Relaxed point defects in SiO2 (R-3m)

Each is one defect in a periodic cell, named by the atoms that it adds and removes. Nearby atoms may have rearranged, and its site needn't be the most stable one. Unless it was free, the lattice is the bulk crystal's, which may come from another functional.

One interstitial Cu atom (CuO48Si24, charge +1), loosely relaxed in r2SCAN:
73
Lattice="6.8029 -3.9276 9.884 -6.8029 -3.9276 9.884 0 -7.8553 -9.884" pbc="T T T"
Cu 0.002 -7.858 -8.002
O -4.355 -10.372 -1.976
O 4.362 -10.372 -1.978
O 0.004 -2.824 -1.981
O -3.326 -11.711 0.047
O 3.332 -11.71 0.044
O -5.015 -8.815 0.045
O 5.019 -8.818 0.045
O -1.669 -3.044 0.043
O 1.673 -3.043 0.045
Si -3.731 -11.78 1.593
Si 3.734 -11.784 1.591
Si -5.265 -9.128 1.593
Si 5.27 -9.13 1.594
Si -1.533 -2.662 1.59
Si 1.534 -2.661 1.592
O -5.026 -10.76 1.849
O 5.028 -10.762 1.851
O 0 -2.056 1.853
O -2.5 -11.357 2.507
O 2.501 -11.357 2.502
O -4.274 -8.273 2.498
O 4.277 -8.276 2.497
O -1.782 -3.947 2.496
O 1.781 -3.944 2.5
O 0.001 -10.79 3.094
O -2.536 -6.393 3.102
O 2.535 -6.396 3.091
O -1.852 -8.929 3.313
O 1.857 -8.932 3.315
O 0 -5.714 3.31
Si -1.536 -10.508 3.486
Si 1.539 -10.511 3.485
Si -3.063 -7.867 3.484
Si 3.065 -7.866 3.482
Si -1.526 -5.198 3.483
Si 1.527 -5.201 3.481
O -1.843 -10.967 5.003
O 1.847 -10.972 5.001
O -3.62 -7.909 4.999
O 3.62 -7.899 4.997
O -1.764 -4.692 4.997
O 1.772 -4.705 4.997
Si 1.571 -10.551 6.541
Si -1.562 -10.549 6.543
Si -3.114 -7.865 6.538
Si 3.119 -7.865 6.537
Si 1.552 -5.153 6.538
Si -1.547 -5.149 6.537
O 0.004 -10.219 6.733
O -2.044 -6.672 6.717
O 2.047 -6.676 6.729
O -2.419 -9.253 6.943
O 2.43 -9.257 6.937
O 0.003 -5.052 6.942
O -2.005 -11.757 7.505
O 2.012 -11.758 7.504
O -4.377 -7.638 7.503
O 4.387 -7.639 7.498
O -2.376 -4.168 7.501
O 2.384 -4.167 7.497
O 0.003 -13.38 8.101
O -4.783 -5.092 8.119
O 4.788 -5.093 8.117
Si -1.554 -13.039 8.349
Si 1.561 -13.039 8.35
Si 5.272 -6.615 8.35
Si -5.265 -6.614 8.352
Si -3.705 -3.914 8.354
Si 3.712 -3.914 8.351
O 0.003 -12.795 11.905
O -4.277 -5.386 11.895
O 4.276 -5.39 11.895

One interstitial Cu atom (CuO48Si24, charge -1), loosely relaxed in r2SCAN:
73
Lattice="6.8029 -3.9276 9.884 -6.8029 -3.9276 9.884 0 -7.8553 -9.884" pbc="T T T"
O -4.325 -10.332 -1.914
O 4.336 -10.333 -1.926
O 0.003 -2.778 -1.788
O -3.313 -11.777 0.044
O 3.312 -11.777 0.024
O -5.004 -8.66 0.025
Si -1.589 -2.693 1.52
Si 1.568 -2.683 1.529
O -0.01 -2.38 1.487
Si -3.743 -11.766 1.603
Si 3.741 -11.77 1.585
Si -5.234 -9.03 1.587
Si 5.256 -9.047 1.577
O 4.81 -10.578 1.834
O -4.796 -10.563 1.853
O -2.047 -3.986 2.358
O 2.007 -3.955 2.409
O -2.43 -11.541 2.51
O 2.43 -11.536 2.493
O 4.389 -8.053 2.493
O -4.372 -8.03 2.499
O 2.419 -6.413 2.947
O 0 -10.721 2.984
O -2.387 -6.394 2.972
O -1.989 -8.997 3.089
O 1.993 -9.003 3.087
O 0.003 -5.587 3.248
Si -1.549 -10.52 3.388
Si 1.55 -10.527 3.383
Si -3.035 -7.784 3.382
Si 3.057 -7.81 3.371
Si 1.547 -5.119 3.425
Si -1.532 -5.063 3.455
Cu -0.163 -2.69 4.492
O -3.445 -7.832 4.949
O 3.462 -7.835 4.936
O -1.75 -10.862 4.957
O 1.758 -10.867 4.952
O -2.031 -4.925 4.997
O 1.982 -4.882 4.967
Si -1.544 -10.494 6.515
Si 1.555 -10.496 6.511
Si -3.112 -7.83 6.526
Si 3.121 -7.829 6.512
Si -1.584 -5.162 6.525
Si 1.575 -5.152 6.504
O 0.006 -10.101 6.775
O -0.002 -5.09 6.797
O -2.478 -9.257 6.938
O 2.486 -9.254 6.926
O -2.059 -6.671 6.922
O 2.065 -6.661 6.876
O 4.483 -7.615 7.344
O -1.95 -11.763 7.417
O 1.963 -11.762 7.417
O -4.476 -7.62 7.359
O -2.335 -4.117 7.499
O 2.342 -4.112 7.471
O -4.752 -5.065 8.013
O 4.756 -5.062 7.988
O 0.008 -13.391 8.137
Si -5.216 -6.583 8.349
Si 5.221 -6.578 8.336
Si 3.681 -3.901 8.334
Si -1.549 -13.004 8.357
Si 1.564 -13.001 8.363
Si -3.676 -3.902 8.353
O -1.784 -12.595 9.904
O -4.813 -6.932 9.87
O 4.806 -6.92 9.852
O 0.008 -12.791 11.84
O -4.415 -5.307 11.893
O 4.394 -5.316 11.88

One interstitial Cu atom (CuO48Si24, atomic moments summing to 0.4 μB), relaxed in r2SCAN:
73
Lattice="6.8029 -3.9276 9.884 -6.8029 -3.9276 9.884 0 -7.8553 -9.884" pbc="T T T"
Cu 0.001 -7.856 -9.174
O -4.383 -10.388 -1.901
O 4.388 -10.388 -1.906
O 0.003 -2.793 -1.915
O -3.285 -11.783 0.062
O 3.29 -11.779 0.06
O -5.056 -8.745 0.063
O 5.059 -8.748 0.062
O -1.742 -3.043 0.06
O 1.748 -3.041 0.06
Si -3.705 -11.791 1.618
Si 3.709 -11.79 1.616
Si -5.262 -9.103 1.62
Si 5.265 -9.103 1.62
Si -1.549 -2.679 1.616
Si 1.553 -2.678 1.618
O -4.828 -10.646 1.907
O 4.831 -10.646 1.909
O 0.002 -2.281 1.918
O -2.41 -11.516 2.527
O 2.414 -11.516 2.524
O -4.369 -8.116 2.519
O 4.372 -8.116 2.517
O -1.967 -3.942 2.516
O 1.97 -3.942 2.516
O 0.002 -10.711 3.076
O -2.469 -6.432 3.081
O 2.471 -6.433 3.077
O 0.001 -5.563 3.246
O -1.983 -9.003 3.265
O 1.987 -9.005 3.267
Si -1.547 -10.548 3.479
Si 1.551 -10.549 3.478
Si -3.104 -7.855 3.477
Si 3.107 -7.855 3.476
Si -1.554 -5.169 3.47
Si 1.556 -5.17 3.469
O -1.775 -10.967 5.023
O 1.778 -10.971 5.021
O -3.588 -7.85 5.018
O 3.593 -7.844 5.016
O -1.793 -4.754 5.014
O 1.798 -4.759 5.013
Si -1.563 -10.567 6.577
Si 1.569 -10.568 6.575
Si -3.129 -7.858 6.57
Si 3.135 -7.858 6.569
Si -1.561 -5.143 6.567
Si 1.566 -5.144 6.567
O -2.089 -6.648 6.834
O 2.093 -6.65 6.836
O 0.003 -10.273 6.855
O -2.409 -9.248 6.93
O 2.416 -9.249 6.926
O 0.002 -5.069 6.93
O -2.085 -11.77 7.509
O 2.089 -11.771 7.509
O -4.428 -7.702 7.506
O 4.434 -7.702 7.504
O -2.349 -4.095 7.5
O 2.354 -4.095 7.498
O 0.003 -13.271 8.032
O -4.688 -5.147 8.043
O 4.692 -5.148 8.043
Si -1.554 -13.02 8.378
Si 1.559 -13.019 8.379
Si -5.25 -6.623 8.377
Si 5.255 -6.623 8.376
Si -3.689 -3.926 8.379
Si 3.694 -3.925 8.377
O 0.002 -12.849 11.942
O -4.321 -5.361 11.927
O 4.324 -5.362 11.923

One interstitial Cu atom (CuO48Si24, charge +2, atomic moments summing to 1 μB), loosely relaxed in r2SCAN:
73
Lattice="6.8029 -3.9276 9.884 -6.8029 -3.9276 9.884 0 -7.8553 -9.884" pbc="T T T"
Cu -0.227 -7.987 -7.896
O -4.433 -10.415 -2.072
O -0.017 -2.88 -1.861
O 4.297 -10.356 -1.849
O -3.43 -11.637 0.026
O -5.004 -8.942 0.028
O 1.811 -3.133 0.025
O 3.344 -11.814 0.106
O -1.748 -2.978 0.101
Si -3.777 -11.768 1.574
Si 3.799 -11.688 1.614
Si -5.275 -9.179 1.578
Si 5.302 -8.951 1.566
Si -1.413 -2.656 1.611
Si 1.702 -2.726 1.559
O -5.238 -10.886 1.848
O 5.097 -10.622 1.778
O 0.157 -2.063 1.783
O -2.587 -11.213 2.468
O -4.189 -8.43 2.463
O 4.304 -8.218 2.543
O 1.85 -3.954 2.539
O 2.607 -11.385 2.597
O -1.749 -3.845 2.586
O 0.027 -10.786 2.95
O -2.508 -6.383 2.941
O 2.499 -6.418 3.076
O 1.914 -8.972 3.343
O -1.765 -8.885 3.345
O -0.001 -5.641 3.346
Si -1.495 -10.479 3.423
Si -3.008 -7.85 3.418
Si 1.529 -10.534 3.49
Si 3.068 -7.851 3.52
Si -1.549 -5.201 3.483
Si 1.547 -5.204 3.519
O -1.715 -11.009 4.929
O -3.58 -7.769 4.923
O 1.703 -11.018 5.012
O 3.604 -7.827 5.039
O -1.892 -4.807 5.003
O 1.838 -4.747 5.036
Si -1.577 -10.569 6.483
Si -3.134 -7.865 6.479
Si 1.512 -10.565 6.561
Si 3.084 -7.868 6.575
Si -1.591 -5.191 6.552
Si 1.532 -5.173 6.572
O -0.04 -10.202 6.814
O -2.503 -9.301 6.794
O -2.045 -6.718 6.81
O 1.993 -6.702 6.806
O 2.423 -9.29 6.893
O -0.031 -5.028 6.883
O -2.063 -11.789 7.415
O -4.436 -7.669 7.406
O 1.972 -11.77 7.522
O -2.409 -4.191 7.51
O 4.339 -7.648 7.563
O 2.346 -4.197 7.564
O -0.051 -13.382 8.117
O -4.809 -5.135 8.132
O 4.792 -5.087 8.122
Si 1.522 -13.079 8.32
Si -1.599 -12.997 8.346
Si -5.252 -6.67 8.343
Si -3.759 -3.923 8.32
Si 5.241 -6.617 8.38
Si 3.689 -3.936 8.385
O -1.791 -12.575 9.914
O 0.034 -12.688 11.889
O -4.164 -5.418 11.87
O 4.734 -5.128 11.97
